Relaxed structures from a DFT study of SiH3(NMe2) adsorbed on bare Ti(0001)

They can include metastable forms and reference structures, such as a clean host or a free molecule. Learned potentials proposed many of the starting structures, and made any amorphous part.

A slab (C2H9NSiTi64, net moment 10 μB), relaxed in rev-vdW-DF2 with the first 32 atoms held:
77
Lattice="11.6682 0 0 -5.8341 10.1049 0 0 0 27.8992" pbc="T T F"
Ti 0 1.684 4.982
Ti 2.917 1.684 4.982
Ti 5.834 1.684 4.982
Ti 8.751 1.684 4.982
Ti -1.459 4.211 4.982
Ti 1.459 4.211 4.982
Ti 4.375 4.211 4.982
Ti 7.293 4.211 4.982
Ti -2.917 6.737 4.982
Ti 0 6.737 4.982
Ti 2.917 6.737 4.982
Ti 5.834 6.737 4.982
Ti -4.375 9.262 4.982
Ti -1.459 9.262 4.982
Ti 1.459 9.262 4.982
Ti 4.375 9.262 4.982
Ti 1.459 0.842 7.287
Ti 4.375 0.842 7.287
Ti 7.293 0.842 7.287
Ti 10.209 0.842 7.287
Ti 0 3.369 7.287
Ti 2.918 3.369 7.287
Ti 5.834 3.369 7.287
Ti 8.751 3.369 7.287
Ti -1.459 5.895 7.287
Ti 1.459 5.895 7.287
Ti 4.375 5.895 7.287
Ti 7.293 5.895 7.287
Ti -2.917 8.421 7.287
Ti 0 8.421 7.287
Ti 2.918 8.421 7.287
Ti 5.834 8.421 7.287
Ti -0.005 1.636 9.587
Ti 1.537 4.245 9.619
Ti -1.568 4.267 9.641
Ti 5.809 1.644 9.656
Ti 2.898 1.74 9.692
Ti 8.764 1.75 9.697
Ti 4.358 4.178 9.675
Ti 7.277 4.16 9.68
Ti -0.024 6.665 9.684
Ti 5.829 6.728 9.688
Ti -2.881 6.792 9.671
Ti 2.868 6.784 9.688
Ti -4.399 9.234 9.681
Ti 4.377 9.218 9.701
Ti -1.53 9.32 9.685
Ti 1.527 9.292 9.68
Ti -0.015 3.398 11.671
Ti 0.002 8.428 11.742
Ti 10.195 0.814 11.85
Ti 5.821 3.349 11.829
Ti 4.34 5.906 11.829
Ti 7.346 5.875 11.798
Ti 1.478 0.815 11.864
Ti 7.3 0.842 11.856
Ti 4.356 0.857 11.887
Ti 2.86 3.393 11.91
Ti 8.792 3.396 11.924
Ti -1.479 5.896 11.902
Ti 1.446 5.887 11.86
Ti -2.909 8.441 11.899
Ti 2.927 8.425 11.94
Ti 5.831 8.369 11.912
H 8.757 0.029 12.941
H 2.903 0.017 12.955
H 4.377 7.532 12.959
Si -0.01 1.889 13.671
N -0.174 1.855 15.382
H -1.247 3.663 15.456
H 0.854 0.027 15.564
C -0.812 2.92 16.139
C 0.419 0.809 16.202
H 1.22 1.214 16.848
H 10.049 2.514 16.776
H -0.085 3.436 16.793
H 11.324 0.346 16.852

A slab (C2H9NSiTi64, net moment 3.3 μB), relaxed in vdW-DF2 with the first 32 atoms held:
77
Lattice="11.8977 0 0 -5.9488 10.3037 0 0 0 28.448" pbc="T T F"
Ti 0 1.717 5.08
Ti 2.975 1.717 5.08
Ti 5.949 1.717 5.08
Ti 8.924 1.717 5.08
Ti -1.487 4.294 5.08
Ti 1.487 4.294 5.08
Ti 4.461 4.294 5.08
Ti 7.436 4.294 5.08
Ti -2.975 6.869 5.08
Ti 0 6.869 5.08
Ti 2.975 6.869 5.08
Ti 5.949 6.869 5.08
Ti -4.461 9.445 5.08
Ti -1.487 9.445 5.08
Ti 1.487 9.445 5.08
Ti 4.461 9.445 5.08
Ti 1.487 0.859 7.43
Ti 4.461 0.859 7.43
Ti 7.436 0.859 7.43
Ti 10.41 0.859 7.43
Ti 0 3.435 7.43
Ti 2.975 3.435 7.43
Ti 5.949 3.435 7.43
Ti 8.924 3.435 7.43
Ti -1.487 6.011 7.43
Ti 1.487 6.011 7.43
Ti 4.461 6.011 7.43
Ti 7.436 6.011 7.43
Ti -2.975 8.586 7.43
Ti 0 8.586 7.43
Ti 2.975 8.586 7.43
Ti 5.949 8.586 7.43
Ti -0.004 1.689 9.798
Ti 5.927 1.682 9.847
Ti -1.569 4.332 9.842
Ti 1.542 4.311 9.817
Ti 2.97 1.762 9.883
Ti 8.927 1.771 9.89
Ti 4.442 4.284 9.852
Ti 7.426 4.26 9.853
Ti -0.023 6.811 9.861
Ti -2.948 6.915 9.856
Ti 2.943 6.912 9.88
Ti 5.94 6.863 9.873
Ti -4.479 9.425 9.868
Ti 4.464 9.421 9.896
Ti -1.545 9.493 9.877
Ti 1.546 9.466 9.866
Ti 5.933 3.418 12.044
Ti -0.011 3.469 11.967
Ti 7.484 5.997 12.03
Ti 0.011 8.585 11.984
Ti 1.512 0.83 12.109
Ti 7.435 0.844 12.093
Ti 10.394 0.849 12.103
Ti 4.455 0.861 12.121
Ti 2.945 3.468 12.114
Ti 8.933 3.477 12.127
Ti -1.506 6.022 12.114
Ti 1.474 6.009 12.072
Ti 4.434 6.024 12.072
Ti 5.949 8.533 12.13
Ti -2.97 8.602 12.124
Ti 2.986 8.596 12.166
H 2.976 0.004 13.177
H 8.922 0.022 13.169
H 4.467 7.698 13.18
Si 0.011 1.864 13.964
N -0.112 1.847 15.695
H -1.263 3.617 15.803
H 0.997 0.059 15.907
C 0.569 0.844 16.532
C -0.753 2.923 16.471
H 1.378 1.3 17.117
H -0.011 3.486 17.053
H -0.14 0.385 17.231
H 10.41 2.505 17.169
